Relaxed structures from a DFT study of P at the Σ5 (310)[001] symmetric tilt grain boundary in fcc Cu

They can include metastable forms and reference structures, such as a clean host or a free molecule. Learned potentials proposed many of the starting structures, and made any amorphous part.

A periodic cell (Cu159P), relaxed in r2SCAN with the first 24 atoms held:
160
Lattice="7.1513 5.6536 0 -7.1513 5.6536 0 0 0 23.2678" pbc="T T T"
Cu 0.894 0.896 0
Cu -4.469 4.713 0
Cu -0.894 4.713 0
Cu 2.682 4.714 0
Cu -2.682 6.549 0
Cu 0.894 6.549 0
Cu 4.47 6.549 0
Cu -0.894 10.367 0
Cu -2.681 3.13 1.147
Cu 0.894 3.131 1.147
Cu -2.682 8.784 1.147
Cu 0.894 8.784 1.147
Cu -0.894 1.404 1.563
Cu -4.469 7.059 1.563
Cu -0.894 7.058 1.563
Cu 2.682 7.058 1.563
Cu -0.894 1.404 21.704
Cu -4.469 7.059 21.704
Cu -0.894 7.058 21.704
Cu 2.682 7.058 21.704
Cu -2.681 3.13 22.12
Cu 0.894 3.131 22.12
Cu -2.682 8.784 22.12
Cu 0.894 8.784 22.12
Cu -6.257 5.359 2.101
Cu -2.681 5.359 2.1
Cu 0.895 5.359 2.1
Cu 4.47 5.359 2.1
Cu -4.467 3.698 2.705
Cu -0.893 3.698 2.706
Cu 2.683 3.698 2.707
Cu -0.892 9.353 2.704
Cu 0.895 1.958 3.291
Cu -2.68 7.614 3.291
Cu 0.896 7.614 3.292
Cu 4.469 7.612 3.291
Cu -4.468 5.938 3.829
Cu -0.892 5.938 3.829
Cu 2.684 5.937 3.829
Cu 6.259 5.936 3.837
Cu -2.681 4.246 4.391
Cu 0.895 4.245 4.39
Cu 4.472 4.248 4.392
Cu 0.898 9.901 4.392
Cu -0.893 2.547 4.971
Cu 2.686 2.55 4.975
Cu -0.89 8.206 4.97
Cu 2.684 8.204 4.975
Cu 0.902 0.853 5.543
Cu -2.681 6.503 5.537
Cu 0.899 6.503 5.536
Cu 4.466 6.506 5.542
Cu -4.466 4.817 6.094
Cu -0.891 4.814 6.089
Cu 2.684 4.818 6.092
Cu -0.889 10.469 6.102
Cu -2.68 3.122 6.659
Cu 0.899 3.123 6.659
Cu -2.678 8.768 6.666
Cu 0.897 8.769 6.666
Cu -0.889 1.425 7.235
Cu -0.89 7.063 7.22
Cu -4.454 7.075 7.255
Cu 2.674 7.078 7.255
Cu -6.254 5.382 7.804
Cu -2.676 5.388 7.807
Cu 0.897 5.39 7.806
Cu 4.472 5.385 7.803
Cu -4.467 3.706 8.346
Cu -0.887 3.724 8.348
Cu 2.687 3.705 8.346
Cu -0.89 9.364 8.347
Cu 0.888 1.972 8.911
Cu 4.484 7.629 8.91
Cu -2.674 7.614 8.975
Cu 0.895 7.618 8.972
Cu -4.485 5.952 9.54
Cu 2.705 5.955 9.543
Cu 6.261 5.982 9.53
Cu -0.886 5.982 9.569
Cu 4.474 4.243 10.078
Cu -2.672 4.278 10.066
Cu 0.893 4.274 10.065
Cu 0.897 9.898 10.08
P -0.889 8.211 10.42
Cu -0.891 2.538 10.49
Cu 2.628 2.526 10.493
Cu 2.744 8.184 10.494
Cu 0.89 0.935 11.642
Cu 2.691 4.749 11.636
Cu -4.469 4.757 11.637
Cu 4.475 6.59 11.647
Cu -0.891 10.427 11.635
Cu -0.889 4.734 11.652
Cu -2.725 6.559 11.668
Cu 0.948 6.553 11.665
Cu -0.891 8.165 12.658
Cu -0.892 2.513 12.79
Cu 2.691 2.524 12.79
Cu 2.686 8.184 12.79
Cu 0.9 4.247 13.204
Cu -2.678 4.251 13.206
Cu 4.47 4.26 13.208
Cu 0.903 9.918 13.208
Cu 6.26 5.946 13.741
Cu -4.455 5.955 13.738
Cu -0.89 5.954 13.74
Cu 2.677 5.956 13.733
Cu 0.899 1.958 14.344
Cu -2.655 7.613 14.32
Cu 0.878 7.615 14.319
Cu 4.474 7.612 14.347
Cu -4.469 3.699 14.931
Cu -0.889 3.698 14.929
Cu 2.687 3.699 14.928
Cu -0.891 9.331 14.883
Cu -6.254 5.375 15.463
Cu -2.676 5.376 15.469
Cu 0.896 5.377 15.467
Cu 4.473 5.375 15.462
Cu -0.89 1.412 16.028
Cu -4.46 7.067 16.023
Cu -0.89 7.065 16.032
Cu 2.679 7.066 16.022
Cu -2.681 3.112 16.608
Cu 0.9 3.111 16.608
Cu -2.674 8.762 16.599
Cu 0.892 8.762 16.6
Cu -4.471 4.812 17.177
Cu -0.891 4.81 17.177
Cu 2.687 4.81 17.175
Cu -0.891 10.456 17.157
Cu 0.897 0.843 17.727
Cu -2.68 6.498 17.728
Cu 0.898 6.497 17.728
Cu 4.473 6.496 17.726
Cu -0.892 2.544 18.292
Cu 2.684 2.543 18.294
Cu -0.892 8.196 18.295
Cu 2.682 8.196 18.292
Cu -2.681 4.243 18.876
Cu 0.896 4.242 18.876
Cu 4.473 4.24 18.872
Cu 0.893 9.895 18.874
Cu -4.469 5.934 19.44
Cu -0.892 5.933 19.44
Cu 2.683 5.933 19.438
Cu 6.259 5.933 19.432
Cu 0.894 1.957 19.975
Cu -2.68 7.609 19.976
Cu 0.895 7.61 19.976
Cu 4.471 7.611 19.975
Cu -4.47 3.695 20.561
Cu -0.894 3.694 20.56
Cu 2.682 3.696 20.561
Cu -0.894 9.35 20.562
Cu -6.257 5.359 21.165
Cu -2.68 5.357 21.168
Cu 0.894 5.357 21.168
Cu 4.472 5.357 21.165

A periodic cell (Cu159P), relaxed in r2SCAN with the first 24 atoms held:
160
Lattice="7.1513 5.6536 0 -7.1513 5.6536 0 0 0 23.2678" pbc="T T T"
Cu 0.894 0.896 0
Cu -4.469 4.713 0
Cu -0.894 4.713 0
Cu 2.682 4.714 0
Cu -2.682 6.549 0
Cu 0.894 6.549 0
Cu 4.47 6.549 0
Cu -0.894 10.367 0
Cu -2.681 3.13 1.147
Cu 0.894 3.131 1.147
Cu -2.682 8.784 1.147
Cu 0.894 8.784 1.147
Cu -0.894 1.404 1.563
Cu -4.469 7.059 1.563
Cu -0.894 7.058 1.563
Cu 2.682 7.058 1.563
Cu -0.894 1.404 21.704
Cu -4.469 7.059 21.704
Cu -0.894 7.058 21.704
Cu 2.682 7.058 21.704
Cu -2.681 3.13 22.12
Cu 0.894 3.131 22.12
Cu -2.682 8.784 22.12
Cu 0.894 8.784 22.12
Cu -6.256 5.359 2.099
Cu -2.681 5.356 2.099
Cu 0.895 5.357 2.101
Cu 4.47 5.359 2.099
Cu -4.469 3.696 2.705
Cu -0.892 3.693 2.71
Cu 2.683 3.697 2.708
Cu -0.892 9.352 2.704
Cu 0.893 1.957 3.294
Cu -2.681 7.611 3.29
Cu 0.896 7.61 3.29
Cu 4.472 7.612 3.293
Cu -4.468 5.935 3.828
Cu -0.893 5.935 3.827
Cu 2.686 5.936 3.831
Cu 6.26 5.936 3.828
Cu -2.681 4.244 4.393
Cu 0.896 4.243 4.394
Cu 4.473 4.244 4.39
Cu 0.896 9.899 4.39
Cu -0.891 2.544 4.988
Cu 2.683 2.545 4.974
Cu -0.891 8.2 4.97
Cu 2.687 8.199 4.971
Cu 0.895 0.844 5.543
Cu -2.683 6.5 5.538
Cu 0.897 6.5 5.537
Cu 4.476 6.499 5.542
Cu -4.47 4.814 6.095
Cu -0.892 4.816 6.088
Cu 2.69 4.814 6.095
Cu -0.89 10.467 6.092
Cu -2.685 3.116 6.665
Cu 0.903 3.115 6.668
Cu -2.681 8.766 6.657
Cu 0.899 8.767 6.654
Cu -4.473 7.069 7.242
Cu -0.89 7.07 7.235
Cu 2.693 7.071 7.238
Cu -0.889 1.404 7.259
Cu -6.263 5.371 7.819
Cu -2.683 5.383 7.795
Cu 0.905 5.383 7.795
Cu 4.482 5.37 7.819
Cu -0.888 3.712 8.325
Cu -0.89 9.345 8.329
Cu -4.478 3.708 8.353
Cu 2.699 3.704 8.354
Cu 0.884 1.955 8.931
Cu -2.684 7.617 8.928
Cu 0.907 7.619 8.922
Cu 4.487 7.612 8.929
Cu -4.476 5.955 9.529
Cu -0.886 5.967 9.52
Cu 2.695 5.955 9.529
Cu 6.26 5.946 9.601
Cu -2.666 4.269 10.044
Cu 0.888 4.267 10.043
Cu 4.475 4.247 10.129
Cu 0.897 9.904 10.127
Cu 2.663 2.526 10.487
Cu -0.89 2.576 10.484
Cu -0.886 8.175 10.485
Cu 2.707 8.18 10.486
Cu 0.891 0.96 11.637
Cu -4.407 4.777 11.632
Cu -0.889 4.805 11.632
Cu 2.628 4.774 11.63
Cu -2.684 6.624 11.625
Cu 0.904 6.622 11.631
Cu 4.479 6.608 11.633
P -0.889 10.37 11.632
Cu 2.668 2.526 12.78
Cu -0.89 2.579 12.786
Cu -0.891 8.171 12.782
Cu 2.711 8.182 12.779
Cu 4.477 4.25 13.136
Cu 0.897 9.905 13.137
Cu -2.666 4.271 13.222
Cu 0.89 4.266 13.219
Cu 6.262 5.948 13.662
Cu -4.475 5.954 13.738
Cu -0.889 5.964 13.748
Cu 2.698 5.953 13.733
Cu 0.887 1.957 14.335
Cu -2.685 7.618 14.343
Cu 0.909 7.618 14.336
Cu 4.489 7.612 14.336
Cu -4.478 3.707 14.912
Cu -0.889 3.712 14.944
Cu 2.7 3.705 14.912
Cu -0.891 9.347 14.937
Cu -6.263 5.372 15.446
Cu 4.484 5.371 15.445
Cu -2.684 5.383 15.473
Cu 0.906 5.384 15.469
Cu -0.89 1.404 16.006
Cu -4.473 7.07 16.028
Cu -0.888 7.071 16.029
Cu 2.693 7.069 16.023
Cu -2.684 3.116 16.6
Cu 0.904 3.116 16.599
Cu -2.681 8.768 16.61
Cu 0.899 8.769 16.61
Cu -4.473 4.814 17.172
Cu -0.89 4.819 17.18
Cu 2.689 4.815 17.173
Cu -0.892 10.466 17.175
Cu 0.893 0.844 17.723
Cu -2.681 6.504 17.728
Cu 0.901 6.503 17.729
Cu 4.476 6.497 17.721
Cu -0.891 2.544 18.277
Cu 2.681 2.546 18.295
Cu -0.891 8.201 18.296
Cu 2.686 8.198 18.291
Cu -2.679 4.246 18.872
Cu 0.896 4.245 18.873
Cu 4.47 4.244 18.877
Cu 0.896 9.896 18.877
Cu -4.469 5.937 19.438
Cu -0.892 5.937 19.439
Cu 2.684 5.935 19.438
Cu 6.259 5.935 19.438
Cu 0.893 1.96 19.972
Cu -2.681 7.612 19.977
Cu 0.896 7.611 19.976
Cu 4.474 7.612 19.971
Cu -4.468 3.698 20.561
Cu -0.893 3.694 20.556
Cu 2.681 3.697 20.561
Cu -0.893 9.351 20.564
Cu -6.255 5.36 21.166
Cu -2.679 5.357 21.167
Cu 0.893 5.358 21.166
Cu 4.469 5.359 21.167

A periodic cell (Cu160P), relaxed in r2SCAN with the first 24 atoms held:
161
Lattice="7.1513 5.6536 0 -7.1513 5.6536 0 0 0 23.2678" pbc="T T T"
Cu 0.894 0.896 0
Cu -4.469 4.713 0
Cu -0.894 4.713 0
Cu 2.682 4.714 0
Cu -2.682 6.549 0
Cu 0.894 6.549 0
Cu 4.47 6.549 0
Cu -0.894 10.367 0
Cu -2.681 3.13 1.147
Cu 0.894 3.131 1.147
Cu -2.682 8.784 1.147
Cu 0.894 8.784 1.147
Cu -0.894 1.404 1.563
Cu -4.469 7.059 1.563
Cu -0.894 7.058 1.563
Cu 2.682 7.058 1.563
Cu -0.894 1.404 21.704
Cu -4.469 7.059 21.704
Cu -0.894 7.058 21.704
Cu 2.682 7.058 21.704
Cu -2.681 3.13 22.12
Cu 0.894 3.131 22.12
Cu -2.682 8.784 22.12
Cu 0.894 8.784 22.12
Cu -6.257 5.357 2.093
Cu -2.684 5.356 2.089
Cu 0.893 5.357 2.094
Cu 4.472 5.355 2.089
Cu -4.469 3.696 2.692
Cu -0.893 3.697 2.695
Cu 2.682 3.696 2.696
Cu -0.892 9.349 2.691
Cu 0.895 1.953 3.282
Cu -2.686 7.606 3.279
Cu 0.894 7.605 3.272
Cu 4.474 7.606 3.28
Cu -4.472 5.927 3.818
Cu -0.901 5.93 3.81
Cu 2.69 5.93 3.811
Cu 6.262 5.927 3.817
Cu -2.685 4.236 4.369
Cu 0.896 4.237 4.373
Cu 4.478 4.235 4.367
Cu 0.895 9.884 4.375
Cu -0.89 8.19 4.946
Cu 2.682 8.189 4.946
Cu -0.888 2.536 4.955
Cu 2.681 2.536 4.955
Cu 0.896 0.832 5.524
Cu -2.689 6.488 5.518
Cu 0.895 6.495 5.494
Cu 4.481 6.487 5.518
Cu -4.479 4.792 6.075
Cu -0.898 4.803 6.052
Cu 2.694 4.802 6.053
Cu -0.88 10.446 6.076
Cu -2.686 3.1 6.618
Cu 0.897 3.107 6.638
Cu 0.896 8.741 6.648
Cu -2.672 8.753 6.618
Cu -0.88 1.396 7.218
Cu -4.477 7.049 7.218
Cu -0.889 7.053 7.198
Cu 2.685 7.052 7.199
Cu 0.898 5.392 7.716
Cu -6.254 5.347 7.797
Cu -2.694 5.353 7.76
Cu 4.488 5.351 7.761
Cu -4.47 3.663 8.326
Cu -0.909 3.688 8.287
Cu 2.705 3.688 8.287
Cu -0.884 9.315 8.326
Cu 0.897 1.944 8.892
Cu -2.677 7.598 8.854
Cu 0.899 7.578 8.941
Cu 4.473 7.594 8.854
Cu -4.466 5.899 9.499
Cu 2.721 5.949 9.481
Cu 6.262 5.898 9.5
Cu -0.927 5.952 9.482
Cu 0.897 4.345 9.87
Cu -2.66 4.251 10.04
Cu 4.456 4.252 10.042
Cu 0.898 9.845 10.088
Cu -0.997 2.468 10.447
Cu 2.791 2.471 10.444
Cu 2.741 8.148 10.477
Cu -0.945 8.151 10.479
P 0.9 2.975 11.636
Cu -4.42 4.701 11.629
Cu -0.823 4.777 11.63
Cu 2.62 4.782 11.632
Cu -6.251 6.358 11.595
Cu -2.634 6.519 11.643
Cu 4.428 6.523 11.633
Cu 0.896 6.722 11.634
Cu -0.935 10.361 11.632
Cu -0.992 2.477 12.823
Cu 2.795 2.479 12.821
Cu -0.942 8.158 12.791
Cu 2.737 8.153 12.789
Cu -2.659 4.252 13.22
Cu 4.458 4.258 13.225
Cu 0.899 9.856 13.172
Cu 0.899 4.353 13.395
Cu -4.463 5.904 13.758
Cu 6.263 5.904 13.762
Cu -0.925 5.954 13.781
Cu 2.722 5.954 13.784
Cu 0.899 7.583 14.327
Cu 0.9 1.954 14.375
Cu -2.674 7.603 14.411
Cu 4.474 7.6 14.408
Cu -4.471 3.669 14.937
Cu -0.882 9.323 14.94
Cu -0.907 3.694 14.979
Cu 2.705 3.694 14.98
Cu -6.251 5.355 15.464
Cu -2.692 5.357 15.501
Cu 0.898 5.398 15.55
Cu 4.49 5.357 15.505
Cu -0.879 1.401 16.045
Cu -4.475 7.054 16.044
Cu -0.889 7.057 16.067
Cu 2.686 7.059 16.066
Cu -2.685 3.106 16.648
Cu 0.897 3.111 16.629
Cu 0.899 8.748 16.617
Cu -2.67 8.758 16.647
Cu -4.478 4.798 17.19
Cu -0.899 4.806 17.213
Cu 2.693 4.806 17.214
Cu -0.879 10.453 17.19
Cu 0.897 0.837 17.741
Cu -2.687 6.491 17.746
Cu 4.481 6.493 17.746
Cu 0.898 6.499 17.771
Cu -0.889 2.539 18.311
Cu 2.681 2.537 18.31
Cu -0.888 8.193 18.319
Cu 2.682 8.194 18.321
Cu -2.686 4.239 18.899
Cu 0.896 4.239 18.891
Cu 4.478 4.24 18.898
Cu 0.897 9.889 18.892
Cu -4.471 5.929 19.449
Cu 6.262 5.929 19.45
Cu -0.897 5.932 19.455
Cu 2.691 5.932 19.456
Cu 0.895 1.954 19.984
Cu -2.684 7.608 19.985
Cu 0.897 7.609 19.994
Cu 4.474 7.608 19.986
Cu -4.47 3.699 20.577
Cu -0.894 3.696 20.571
Cu 2.683 3.697 20.571
Cu -0.893 9.35 20.576
Cu -6.257 5.358 21.175
Cu -2.682 5.357 21.177
Cu 0.896 5.358 21.171
Cu 4.473 5.357 21.177

A periodic cell (Cu159P), relaxed in r2SCAN with the first 24 atoms held:
160
Lattice="7.1513 5.6536 0 -7.1513 5.6536 0 0 0 23.2678" pbc="T T T"
Cu 0.894 0.896 0
Cu -4.469 4.713 0
Cu -0.894 4.713 0
Cu 2.682 4.714 0
Cu -2.682 6.549 0
Cu 0.894 6.549 0
Cu 4.47 6.549 0
Cu -0.894 10.367 0
Cu -2.681 3.13 1.147
Cu 0.894 3.131 1.147
Cu -2.682 8.784 1.147
Cu 0.894 8.784 1.147
Cu -0.894 1.404 1.563
Cu -4.469 7.059 1.563
Cu -0.894 7.058 1.563
Cu 2.682 7.058 1.563
Cu -0.894 1.404 21.704
Cu -4.469 7.059 21.704
Cu -0.894 7.058 21.704
Cu 2.682 7.058 21.704
Cu -2.681 3.13 22.12
Cu 0.894 3.131 22.12
Cu -2.682 8.784 22.12
Cu 0.894 8.784 22.12
Cu -6.254 5.357 2.096
Cu -2.681 5.357 2.099
Cu 0.894 5.357 2.099
Cu 4.471 5.358 2.095
Cu -4.467 3.696 2.703
Cu -0.894 3.694 2.705
Cu 2.683 3.698 2.703
Cu -0.892 9.35 2.702
Cu 0.894 1.955 3.286
Cu -2.681 7.61 3.29
Cu 0.896 7.608 3.286
Cu 4.471 7.61 3.293
Cu -4.468 5.932 3.828
Cu -0.894 5.932 3.827
Cu 2.685 5.935 3.825
Cu 6.26 5.934 3.823
Cu -2.681 4.241 4.388
Cu 0.895 4.242 4.385
Cu 4.472 4.246 4.382
Cu 0.896 9.895 4.384
Cu -0.888 2.544 4.972
Cu 2.68 2.541 4.965
Cu -0.889 8.196 4.963
Cu 2.681 8.2 4.97
Cu 0.894 0.84 5.533
Cu -2.681 6.492 5.536
Cu 0.897 6.496 5.531
Cu 4.472 6.497 5.541
Cu -4.472 4.808 6.091
Cu -0.884 4.809 6.091
Cu 2.683 4.81 6.086
Cu -0.891 10.465 6.085
Cu -2.677 3.122 6.65
Cu -2.68 8.754 6.624
Cu 0.9 3.107 6.659
Cu 0.892 8.765 6.658
Cu -0.89 1.415 7.237
Cu -4.478 7.058 7.235
Cu -0.881 7.061 7.232
Cu 2.684 7.074 7.233
Cu -6.266 5.374 7.81
Cu -2.676 5.373 7.799
Cu 0.906 5.373 7.808
Cu 4.47 5.371 7.799
Cu -4.485 3.708 8.346
Cu -0.868 3.705 8.346
Cu 2.661 3.686 8.335
Cu -0.869 9.342 8.332
Cu -2.678 7.6 8.894
Cu 0.904 7.615 8.946
Cu 4.472 7.665 8.894
Cu 0.89 1.957 8.951
Cu -4.479 5.944 9.523
Cu -0.876 5.944 9.521
Cu 2.702 5.971 9.522
Cu 6.238 5.971 9.522
P 4.471 4.197 9.915
Cu -2.68 4.278 10.062
Cu 0.916 4.254 10.128
Cu 0.876 9.913 10.126
Cu -0.917 2.542 10.494
Cu 2.718 2.497 10.497
Cu -0.921 8.152 10.494
Cu 2.706 8.196 10.493
Cu 0.839 0.922 11.6
Cu 2.885 4.743 11.589
Cu -4.46 4.786 11.635
Cu -0.901 4.788 11.635
Cu 0.955 6.57 11.595
Cu -1.09 10.401 11.59
Cu -2.68 6.57 11.737
Cu 4.473 6.768 11.805
Cu 2.668 2.503 12.8
Cu -0.845 2.569 12.793
Cu -0.87 8.156 12.797
Cu 2.641 8.224 12.792
Cu 0.965 4.282 13.12
Cu 0.83 9.938 13.121
Cu -2.678 4.252 13.208
Cu 4.473 4.205 13.325
Cu -4.489 5.938 13.747
Cu -0.867 5.936 13.748
Cu 2.705 5.965 13.706
Cu 6.24 5.966 13.709
Cu -2.677 7.58 14.347
Cu 4.472 7.638 14.338
Cu 0.892 1.966 14.362
Cu 0.905 7.62 14.361
Cu -4.492 3.711 14.926
Cu -0.866 3.71 14.927
Cu 2.669 3.697 14.94
Cu -0.877 9.35 14.94
Cu -6.27 5.377 15.452
Cu -2.677 5.365 15.469
Cu 0.912 5.377 15.453
Cu 4.471 5.394 15.485
Cu -0.895 1.418 16.029
Cu -4.47 7.063 16.031
Cu -0.886 7.062 16.031
Cu 2.689 7.071 16.028
Cu -2.679 3.116 16.602
Cu 0.897 3.115 16.62
Cu -2.679 8.766 16.604
Cu 0.895 8.768 16.619
Cu -4.472 4.814 17.175
Cu -0.887 4.813 17.176
Cu 2.684 4.814 17.18
Cu -0.894 10.469 17.179
Cu 0.893 0.845 17.728
Cu -2.679 6.499 17.727
Cu 0.898 6.497 17.728
Cu 4.472 6.503 17.739
Cu -0.894 2.547 18.296
Cu 2.684 2.545 18.298
Cu -0.895 8.198 18.297
Cu 2.685 8.2 18.295
Cu -2.681 4.245 18.875
Cu 0.896 4.245 18.881
Cu 4.47 4.243 18.878
Cu 0.894 9.899 18.881
Cu -4.469 5.935 19.438
Cu -0.894 5.935 19.44
Cu 2.682 5.935 19.444
Cu 6.259 5.935 19.443
Cu 0.895 1.957 19.976
Cu -2.682 7.611 19.977
Cu 0.895 7.611 19.976
Cu 4.471 7.614 19.979
Cu -4.469 3.697 20.561
Cu -0.895 3.698 20.562
Cu 2.682 3.697 20.565
Cu -0.894 9.351 20.565
Cu -6.254 5.358 21.169
Cu -2.681 5.358 21.168
Cu 0.892 5.358 21.17
Cu 4.47 5.359 21.169

A periodic cell (Cu159P), relaxed in r2SCAN with the first 24 atoms held:
160
Lattice="7.1513 5.6536 0 -7.1513 5.6536 0 0 0 23.2678" pbc="T T T"
Cu 0.894 0.896 0
Cu -4.469 4.713 0
Cu -0.894 4.713 0
Cu 2.682 4.714 0
Cu -2.682 6.549 0
Cu 0.894 6.549 0
Cu 4.47 6.549 0
Cu -0.894 10.367 0
Cu -2.681 3.13 1.147
Cu 0.894 3.131 1.147
Cu -2.682 8.784 1.147
Cu 0.894 8.784 1.147
Cu -0.894 1.404 1.563
Cu -4.469 7.059 1.563
Cu -0.894 7.058 1.563
Cu 2.682 7.058 1.563
Cu -0.894 1.404 21.704
Cu -4.469 7.059 21.704
Cu -0.894 7.058 21.704
Cu 2.682 7.058 21.704
Cu -2.681 3.13 22.12
Cu 0.894 3.131 22.12
Cu -2.682 8.784 22.12
Cu 0.894 8.784 22.12
Cu -6.26 5.351 2.099
Cu -2.683 5.354 2.096
Cu 0.897 5.353 2.097
Cu 4.471 5.352 2.097
Cu -4.471 3.688 2.703
Cu -0.893 3.691 2.705
Cu 2.685 3.688 2.702
Cu -0.893 9.337 2.708
Cu 0.892 1.944 3.287
Cu -2.683 7.6 3.287
Cu 0.898 7.599 3.286
Cu 4.47 7.599 3.288
Cu -4.473 5.921 3.825
Cu -0.892 5.926 3.817
Cu 2.688 5.92 3.824
Cu 6.256 5.915 3.826
Cu -2.686 4.227 4.381
Cu 0.9 4.227 4.379
Cu 4.47 4.223 4.388
Cu 0.894 9.876 4.389
Cu -0.893 2.519 4.961
Cu 2.681 2.526 4.963
Cu -0.891 8.177 4.972
Cu 2.684 8.177 4.966
Cu 0.891 0.818 5.533
Cu -2.687 6.475 5.528
Cu 0.902 6.476 5.528
Cu 4.473 6.472 5.534
Cu -4.472 4.781 6.091
Cu -0.891 4.779 6.051
Cu 2.688 4.785 6.089
Cu -0.891 10.434 6.098
Cu -2.682 3.083 6.644
Cu 0.897 3.086 6.643
Cu -2.68 8.738 6.66
Cu 0.894 8.735 6.661
Cu -0.89 1.385 7.234
Cu -4.478 7.034 7.228
Cu -0.893 7.044 7.213
Cu 2.692 7.037 7.232
Cu -6.27 5.338 7.805
Cu -2.697 5.333 7.787
Cu 0.913 5.336 7.788
Cu 4.486 5.343 7.805
Cu -4.476 3.66 8.348
Cu -0.89 3.657 8.316
Cu 2.694 3.662 8.347
Cu -0.893 9.319 8.374
Cu 0.884 1.944 8.914
Cu -2.703 7.552 8.919
Cu 0.916 7.555 8.922
Cu 4.485 7.603 8.918
P -0.892 5.867 9.361
Cu -4.537 5.921 9.521
Cu 2.754 5.925 9.524
Cu 6.258 5.931 9.547
Cu 0.905 4.247 10.069
Cu 4.486 4.166 10.078
Cu -2.684 4.252 10.072
Cu 0.879 9.819 10.078
Cu -0.89 2.52 10.493
Cu 2.659 2.494 10.498
Cu -0.896 7.949 10.499
Cu 2.706 8.154 10.498
Cu -0.888 5.015 11.534
Cu -4.481 4.775 11.626
Cu 2.7 4.775 11.627
Cu 4.511 6.588 11.646
Cu -0.894 10.341 11.613
Cu 0.854 0.933 11.654
Cu -2.8 6.673 11.851
Cu 1.022 6.679 11.858
Cu -0.892 2.629 12.767
Cu 2.622 2.584 12.799
Cu -0.89 8.204 12.799
Cu 2.756 8.241 12.799
Cu -2.647 4.333 13.167
Cu 0.869 4.33 13.166
Cu 4.474 4.268 13.205
Cu 0.898 9.921 13.203
Cu -4.499 5.986 13.736
Cu 2.717 5.987 13.736
Cu 6.261 5.994 13.683
Cu -0.891 5.995 13.758
Cu 0.867 2.006 14.349
Cu -2.701 7.649 14.342
Cu 0.922 7.65 14.344
Cu 4.505 7.661 14.353
Cu -4.451 3.742 14.931
Cu -0.89 3.744 14.938
Cu 2.669 3.74 14.93
Cu -0.89 9.386 14.929
Cu -6.264 5.405 15.459
Cu -2.684 5.412 15.466
Cu 0.903 5.412 15.466
Cu 4.483 5.404 15.459
Cu -0.89 1.436 16.029
Cu -4.481 7.095 16.026
Cu -0.891 7.101 16.026
Cu 2.698 7.096 16.027
Cu -2.676 3.144 16.615
Cu 0.893 3.143 16.614
Cu -2.685 8.789 16.604
Cu 0.903 8.791 16.605
Cu -4.471 4.838 17.178
Cu -0.892 4.843 17.178
Cu 2.686 4.837 17.177
Cu -0.891 10.484 17.177
Cu 0.893 0.865 17.729
Cu -2.684 6.52 17.728
Cu 0.9 6.521 17.729
Cu 4.476 6.519 17.728
Cu -0.893 2.565 18.298
Cu 2.68 2.563 18.296
Cu -0.892 8.216 18.294
Cu 2.686 8.217 18.297
Cu -2.681 4.262 18.88
Cu 0.894 4.262 18.88
Cu 4.472 4.258 18.876
Cu 0.896 9.911 18.877
Cu -4.472 5.948 19.441
Cu -0.894 5.948 19.441
Cu 2.685 5.948 19.439
Cu 6.258 5.946 19.439
Cu 0.893 1.967 19.977
Cu -2.681 7.621 19.975
Cu 0.896 7.621 19.975
Cu 4.471 7.621 19.977
Cu -4.47 3.705 20.565
Cu -0.895 3.706 20.566
Cu 2.682 3.706 20.564
Cu -0.893 9.358 20.564
Cu -6.257 5.362 21.168
Cu -2.683 5.363 21.168
Cu 0.895 5.364 21.168
Cu 4.472 5.361 21.168
